Relaxed structures: Fm-3m AgBr(100) on Pm-3m UO3(100)

2 cells of AgBr(100) on 2 of UO3(100), with [010] along [011]; the film is strained by +1.8% and +1.8% in the plane and −1.4% along its normal. The learned potential PET-MAD placed the film on the substrate, for up to three pairs of terminations. DFT then relaxed up to 6 Å on each side of the interface, with the rest of the substrate held and the rest of the film rigid, and the same atoms of each slab alone.

The interface (16 Ag, 16 Br, 30 O and 10 U atoms), relaxed in r2SCAN+rVV10:
72
Lattice="4.1305 4.1305 0 -4.1305 4.1305 0 0 0 56" pbc="T T F"
O -4.093 4.109 7.087
O 1.879 4.49 8.814
O 0.348 2.189 8.901
U -0.039 4.107 8.946
U 4.094 4.108 8.868
O -0.429 6.019 8.862
O -1.961 3.721 8.957
O 4.051 4.109 10.773
O 0.026 4.147 11.128
U 0 0 13.07
O 0 2.065 13.07
O -2.065 4.13 13.07
U 0 4.131 13.07
O 2.065 4.13 13.07
O 0 6.196 13.07
O 0 0 15.136
O 0 4.131 15.136
U 0 0 17.201
O 0 2.065 17.201
O -2.065 4.13 17.201
U 0 4.131 17.201
O 2.065 4.13 17.201
O 0 6.196 17.201
O 0 0 19.266
O 0 4.131 19.266
U 0 0 21.331
O 0 2.065 21.331
O -2.065 4.13 21.331
U 0 4.131 21.331
O 2.065 4.13 21.331
O 0 6.196 21.331
O -4.041 4.069 23.306
O -0.185 4.34 23.506
O 0.229 2.07 25.228
O 2.119 4.536 25.242
U -0.008 4.271 25.433
U -0.028 0.165 25.482
O -0.247 6.504 25.701
O -2.167 4.074 25.777
O 0.29 4.023 27.203
Br -0.631 1.223 28.503
Ag -2.36 3.517 28.932
Ag 1.305 3.524 29.162
Br -0.765 5.861 29.214
Ag -0.607 1.598 31.656
Br -2.681 3.68 31.774
Br 1.359 3.75 31.866
Ag -0.674 5.834 31.897
Br -0.664 1.631 34.636
Ag -2.729 3.696 34.636
Ag 1.401 3.696 34.636
Br -0.664 5.761 34.636
Ag -0.664 1.631 37.465
Br -2.729 3.696 37.465
Br 1.401 3.696 37.465
Ag -0.664 5.761 37.465
Br -0.664 1.631 40.294
Ag -2.729 3.696 40.294
Ag 1.401 3.696 40.294
Br -0.664 5.761 40.294
Ag -0.664 1.631 43.123
Br -2.729 3.696 43.123
Br 1.401 3.696 43.123
Ag -0.664 5.761 43.123
Br -0.658 1.642 45.899
Br -0.658 5.773 45.899
Ag -2.718 3.708 46.076
Ag 1.412 3.708 46.076
Ag -0.663 1.643 48.652
Ag -0.663 5.774 48.652
Br -2.732 3.709 48.902
Br 1.398 3.709 48.902

The strained slab of Fm-3m AgBr(100) alone (16 Ag and 16 Br atoms), relaxed in r2SCAN+rVV10:
32
Lattice="4.1305 4.1305 0 -4.1305 4.1305 0 0 0 33.6" pbc="T T F"
Br -0.587 2.188 6.796
Br -0.567 6.306 6.813
Ag 1.526 4.427 7.148
Ag -2.639 4.501 7.202
Ag -0.624 1.591 9.595
Ag -0.647 5.731 9.612
Br -2.694 3.667 9.8
Br 1.429 3.688 9.79
Br -0.63 1.637 12.564
Ag -2.695 3.702 12.564
Ag 1.435 3.702 12.564
Br -0.63 5.767 12.564
Ag -0.63 1.637 15.393
Br -2.695 3.702 15.393
Br 1.435 3.702 15.393
Ag -0.63 5.767 15.393
Br -0.63 1.637 18.221
Ag -2.695 3.702 18.221
Ag 1.435 3.702 18.221
Br -0.63 5.767 18.221
Ag -0.63 1.637 21.05
Br -2.695 3.702 21.05
Br 1.435 3.702 21.05
Ag -0.63 5.767 21.05
Br -0.624 1.648 23.826
Br -0.624 5.779 23.826
Ag -2.684 3.714 24.004
Ag 1.446 3.714 24.004
Ag -0.629 1.649 26.579
Ag -0.629 5.78 26.579
Br -2.698 3.715 26.83
Br 1.432 3.715 26.83
